Relaxed structures: Cmcm Sr3Sn2O7(100) on P-4m2 Si3Ge(210) [diamond structure (310)]

3 cells of Sr3Sn2O7(100) on 2 of Si3Ge(210), with [001] along [001]; the film is strained by −0.4% and −3.7% in the plane and +1.7% along its normal. The learned potential PET-MAD placed the film on the substrate, for up to three pairs of terminations. DFT then relaxed up to 6 Å on each side of the interface, with the rest of the substrate held and the rest of the film rigid, and the same atoms of each slab alone.

The interface (26 Ge, 12 H, 84 O, 78 Si, 24 Sn and 36 Sr atoms), relaxed in r2SCAN+rVV10:
260
Lattice="5.496 0 0 0 17.2986 0 0 0 57.6" pbc="T T F"
H 2.479 3.709 6.806
H 2.479 12.359 6.806
H 4.026 5.462 7.238
H 4.026 14.111 7.238
H 0.542 6.645 7.693
H 0.542 15.294 7.693
H 1.049 2.549 7.776
H 1.049 11.198 7.776
H 4.925 0.759 7.887
Si 2.993 4.599 7.876
H 4.925 9.408 7.887
Si 2.993 13.249 7.876
H 3.539 8.232 8.577
H 3.539 16.881 8.577
Ge 0.106 1.829 8.73
Ge 0.106 10.479 8.73
Si 1.391 6.06 8.772
Si 1.391 14.709 8.772
Si 4.093 3.449 9.604
Si 4.093 12.098 9.604
Si 2.689 7.753 9.699
Si 2.689 16.402 9.699
Si 1.395 0.883 10.492
Ge 0 5.164 10.484
Si 1.395 9.532 10.492
Ge 0 13.814 10.484
Si 2.749 2.6 11.344
Si 2.749 11.25 11.344
Si 4.098 6.901 11.366
Si 4.098 15.55 11.366
Ge 5.485 0.002 12.213
Si 1.411 4.33 12.218
Ge 5.485 8.652 12.213
Si 1.411 12.979 12.218
Si 4.085 1.734 13.079
Si 2.752 6.053 13.092
Si 4.085 10.383 13.079
Si 2.752 14.702 13.092
Ge 0 3.46 13.946
Si 1.401 7.784 13.946
Ge 0 12.109 13.946
Si 1.401 16.434 13.946
Si 2.748 0.865 14.811
Si 4.095 5.19 14.811
Si 2.748 9.514 14.811
Si 4.095 13.839 14.811
Si 1.401 2.595 15.676
Ge 0 6.919 15.676
Si 1.401 11.244 15.676
Ge 0 15.569 15.676
Si 4.095 0 16.541
Si 2.748 4.325 16.541
Si 4.095 8.649 16.541
Si 2.748 12.974 16.541
Ge 0 1.73 17.406
Si 1.401 6.054 17.406
Ge 0 10.379 17.406
Si 1.401 14.704 17.406
Si 4.095 3.46 18.271
Si 2.748 7.784 18.271
Si 4.095 12.109 18.271
Si 2.748 16.434 18.271
Si 1.401 0.865 19.136
Ge 0 5.19 19.136
Si 1.401 9.514 19.136
Ge 0 13.839 19.136
Si 2.748 2.595 20.001
Si 4.095 6.919 20.001
Si 2.748 11.244 20.001
Si 4.095 15.569 20.001
Ge 0 0 20.866
Si 1.401 4.325 20.866
Ge 0 8.649 20.866
Si 1.401 12.974 20.866
Si 4.095 1.73 21.731
Si 2.748 6.054 21.731
Si 4.095 10.379 21.731
Si 2.748 14.704 21.731
Ge 0 3.46 22.596
Si 1.401 7.784 22.596
Ge 0 12.109 22.596
Si 1.401 16.434 22.596
Si 2.748 0.865 23.46
Si 4.095 5.19 23.46
Si 2.748 9.514 23.46
Si 4.095 13.839 23.46
Si 1.401 2.595 24.325
Ge 0 6.919 24.325
Si 1.401 11.244 24.325
Ge 0 15.569 24.325
Si 2.687 13.001 25.135
Si 4.118 0.009 25.21
Si 2.732 4.332 25.199
Si 4.096 8.64 25.193
Ge 0.007 10.389 26.038
Ge 5.479 1.782 26.102
Si 1.376 6.029 26.108
Si 1.382 14.714 26.103
Si 4.046 12.182 26.842
Si 2.818 7.685 26.917
Si 2.802 16.416 26.944
Si 4.088 3.554 26.974
Si 1.459 9.409 27.689
Si 1.52 0.882 27.781
Ge 5.384 13.93 27.807
Ge 5.456 5.281 27.945
Si 2.59 11.284 28.526
Si 2.745 2.683 28.736
Si 3.868 6.869 28.872
Si 3.889 15.513 28.873
Ge 5.263 0.17 29.169
Si 4.748 10.72 29.158
Ge 0.009 8.553 29.43
Si 0.79 12.458 29.481
Si 0.947 3.941 29.761
Si 4.614 2.279 30.2
O 1.265 4.505 31.29
O 4.28 2.257 31.849
Sr 4.425 5.465 31.876
Sr 1.713 1.804 32.083
Sr 1.713 8.187 32.079
O 4.217 8.132 32.203
O 1.606 10.564 32.243
Sr 4.464 10.792 32.245
Sr 1.674 13.717 32.178
O 4.231 13.822 32.228
Sr 4.341 16.228 32.152
O 1.481 16.362 32.161
O 0.467 6.614 33.702
O 3.221 0.465 33.854
O 3.2 6.067 33.891
O 0.484 1.038 34.016
Sn 4.318 2.135 34.106
O 2.591 3.246 34.104
O 3.307 11.876 34.14
O 0.544 12.525 34.061
O 5.361 3.88 34.178
Sn 1.548 4.995 34.175
Sn 4.319 7.871 34.173
Sn 1.61 10.778 34.224
Sn 4.335 13.627 34.217
Sn 1.556 16.547 34.172
O 5.438 15.365 34.443
O 2.719 9.054 34.53
O 0.007 9.504 34.491
O 2.736 14.912 34.473
O 4.261 1.88 36.171
Sr 1.517 2.114 36.195
Sr 4.257 4.96 36.207
O 1.548 5.296 36.184
O 4.372 7.42 36.197
Sr 1.484 7.918 36.242
Sr 4.271 10.789 36.237
Sr 1.512 13.64 36.226
Sr 4.231 16.529 36.212
O 1.595 16.949 36.215
O 1.562 11.12 36.259
O 4.335 13.319 36.253
O 0.164 3.561 37.95
O 2.911 3.561 37.955
O 0.164 9.327 37.95
O 2.911 9.328 37.955
O 0.164 15.094 37.95
O 2.911 15.094 37.955
Sn 4.285 2.118 38.264
Sn 1.538 5.005 38.264
Sn 4.285 7.885 38.264
Sn 1.538 10.771 38.264
Sn 4.285 13.651 38.264
Sn 1.538 16.538 38.264
O 0.162 0.677 38.526
O 2.911 0.679 38.535
O 0.162 6.443 38.526
O 2.911 6.445 38.535
O 0.162 12.209 38.526
O 2.911 12.212 38.535
Sr 1.536 2.171 40.143
Sr 4.285 4.953 40.145
Sr 1.536 7.937 40.143
Sr 4.285 10.719 40.145
Sr 1.536 13.704 40.143
Sr 4.285 16.485 40.145
O 4.29 2.426 40.321
O 1.534 4.698 40.321
O 4.29 8.193 40.321
O 1.534 10.464 40.321
O 4.29 13.959 40.321
O 1.534 16.23 40.321
O 1.537 1.812 42.557
O 4.285 5.313 42.557
O 1.537 7.578 42.557
O 4.285 11.079 42.557
O 1.537 13.344 42.557
O 4.285 16.845 42.557
Sr 4.285 2.067 42.734
Sr 1.537 5.057 42.733
Sr 4.285 7.833 42.734
Sr 1.537 10.823 42.733
Sr 4.285 13.599 42.734
Sr 1.537 16.59 42.733
O 0.163 3.561 44.346
O 2.911 3.562 44.345
O 0.163 9.327 44.346
O 2.911 9.328 44.345
O 0.163 15.093 44.346
O 2.911 15.094 44.345
Sn 1.537 2.123 44.614
Sn 4.285 5.001 44.613
Sn 1.537 7.889 44.614
Sn 4.285 10.767 44.613
Sn 1.537 13.655 44.614
Sn 4.285 16.533 44.613
O 0.164 0.679 44.928
O 2.911 0.679 44.922
O 0.164 6.445 44.928
O 2.911 6.445 44.922
O 0.164 12.211 44.928
O 2.911 12.211 44.922
Sr 4.323 2.131 46.64
Sr 1.577 4.994 46.638
Sr 4.323 7.897 46.64
Sr 1.577 10.76 46.638
Sr 4.323 13.663 46.64
Sr 1.577 16.526 46.638
O 1.501 2.467 46.661
O 4.245 4.655 46.66
O 1.501 8.233 46.661
O 4.245 10.421 46.66
O 1.501 13.999 46.661
O 4.245 16.188 46.66
O 0.415 0.399 48.485
O 3.16 0.954 48.487
O 0.415 6.165 48.485
O 3.16 6.72 48.487
O 0.415 11.932 48.485
O 3.16 12.486 48.487
Sn 1.504 2.133 48.713
Sn 4.253 4.987 48.714
Sn 1.504 7.899 48.713
Sn 4.253 10.753 48.714
Sn 1.504 13.666 48.713
Sn 4.253 16.52 48.714
O 5.319 3.253 48.871
O 2.572 3.865 48.874
O 5.319 9.02 48.871
O 2.572 9.632 48.874
O 5.319 14.786 48.871
O 2.572 15.398 48.874
Sr 4.164 2.002 50.609
Sr 1.419 5.121 50.608
Sr 4.164 7.768 50.609
Sr 1.419 10.887 50.608
Sr 4.164 13.535 50.609
Sr 1.419 16.653 50.608
O 1.556 1.869 50.755
O 4.306 5.251 50.753
O 1.556 7.635 50.755
O 4.306 11.018 50.753
O 1.556 13.401 50.755
O 4.306 16.784 50.753

The strained slab of Cmcm Sr3Sn2O7(100) alone (84 O, 24 Sn and 36 Sr atoms), relaxed in r2SCAN+rVV10:
144
Lattice="5.496 0 0 0 17.2986 0 0 0 32" pbc="T T F"
O 4.329 2.373 6.684
O 1.576 4.761 6.684
O 4.324 8.133 6.686
O 1.576 10.518 6.686
O 4.328 13.909 6.685
O 1.575 16.293 6.686
Sr 1.442 2.245 6.829
Sr 4.19 4.892 6.827
Sr 1.439 8.002 6.832
Sr 4.187 10.648 6.829
Sr 1.442 13.781 6.827
Sr 4.189 16.421 6.83
O 5.338 0.373 8.571
O 2.591 0.991 8.564
O 5.341 6.141 8.57
O 2.591 6.756 8.57
O 5.338 11.905 8.567
O 2.591 12.523 8.561
Sn 4.274 2.11 8.724
Sn 1.527 5.021 8.726
Sn 4.273 7.874 8.727
Sn 1.526 10.788 8.724
Sn 4.274 13.64 8.724
Sn 1.526 16.554 8.726
O 3.185 3.844 8.947
O 3.181 15.373 8.95
O 0.437 3.287 8.953
O 0.433 9.055 8.952
O 3.182 9.607 8.953
O 0.433 14.822 8.952
O 4.264 1.778 10.778
Sr 1.597 2.114 10.802
Sr 4.344 5.019 10.8
O 1.525 5.354 10.78
O 4.268 7.543 10.78
Sr 1.596 7.882 10.8
Sr 4.345 10.785 10.799
O 1.524 11.12 10.778
O 4.265 13.31 10.778
Sr 1.598 13.649 10.799
Sr 4.346 16.55 10.798
O 1.526 16.886 10.779
O 0.185 3.566 12.511
O 2.933 3.566 12.516
O 0.185 9.332 12.511
O 2.933 9.332 12.516
O 0.185 15.098 12.511
O 2.933 15.098 12.516
Sn 4.306 2.123 12.825
Sn 1.559 5.01 12.825
Sn 4.306 7.889 12.825
Sn 1.559 10.776 12.825
Sn 4.306 13.655 12.825
Sn 1.559 16.542 12.825
O 0.184 0.682 13.087
O 2.932 0.684 13.097
O 0.184 6.448 13.087
O 2.932 6.45 13.097
O 0.184 12.214 13.087
O 2.932 12.216 13.097
Sr 1.557 2.176 14.705
Sr 4.307 4.957 14.706
Sr 1.557 7.942 14.705
Sr 4.307 10.724 14.706
Sr 1.557 13.708 14.705
Sr 4.307 16.49 14.706
O 4.311 2.431 14.882
O 1.556 4.702 14.882
O 4.311 8.197 14.882
O 1.556 10.469 14.882
O 4.311 13.963 14.882
O 1.556 16.235 14.882
O 1.559 1.816 17.118
O 4.307 5.317 17.119
O 1.559 7.583 17.118
O 4.307 11.084 17.119
O 1.559 13.349 17.118
O 4.307 16.85 17.119
Sr 4.307 2.072 17.295
Sr 1.558 5.062 17.294
Sr 4.307 7.838 17.295
Sr 1.558 10.828 17.294
Sr 4.307 13.604 17.295
Sr 1.558 16.594 17.294
O 0.184 3.566 18.907
O 2.933 3.567 18.906
O 0.184 9.332 18.907
O 2.933 9.333 18.906
O 0.184 15.098 18.907
O 2.933 15.099 18.906
Sn 1.559 2.128 19.175
Sn 4.307 5.006 19.174
Sn 1.559 7.894 19.175
Sn 4.307 10.772 19.174
Sn 1.559 13.66 19.175
Sn 4.307 16.538 19.174
O 0.185 0.683 19.489
O 2.933 0.683 19.483
O 0.185 6.45 19.489
O 2.933 6.45 19.483
O 0.185 12.216 19.489
O 2.933 12.216 19.483
Sr 4.344 2.135 21.201
O 1.523 2.471 21.222
O 4.266 4.66 21.221
Sr 1.598 4.999 21.199
Sr 4.344 7.902 21.201
O 1.523 8.238 21.222
O 4.266 10.426 21.221
Sr 1.598 10.765 21.199
Sr 4.344 13.668 21.201
O 1.523 14.004 21.222
O 4.266 16.192 21.221
Sr 1.598 16.531 21.199
O 0.436 0.404 23.046
O 3.182 0.958 23.048
O 0.436 6.17 23.046
O 3.182 6.724 23.048
O 0.436 11.936 23.046
O 3.182 12.491 23.048
Sn 1.526 2.138 23.274
Sn 4.275 4.992 23.275
Sn 1.526 7.904 23.274
Sn 4.275 10.758 23.275
Sn 1.526 13.67 23.274
Sn 4.275 16.524 23.275
O 5.341 3.258 23.433
O 2.594 3.87 23.435
O 5.341 9.024 23.433
O 2.594 9.636 23.435
O 5.341 14.791 23.433
O 2.594 15.402 23.435
Sr 4.185 2.007 25.171
Sr 1.44 5.125 25.169
Sr 4.185 7.773 25.171
Sr 1.44 10.891 25.169
Sr 4.185 13.539 25.171
Sr 1.44 16.658 25.169
O 1.578 1.873 25.316
O 4.327 5.256 25.315
O 1.578 7.64 25.316
O 4.327 11.022 25.315
O 1.578 13.406 25.316
O 4.327 16.788 25.315
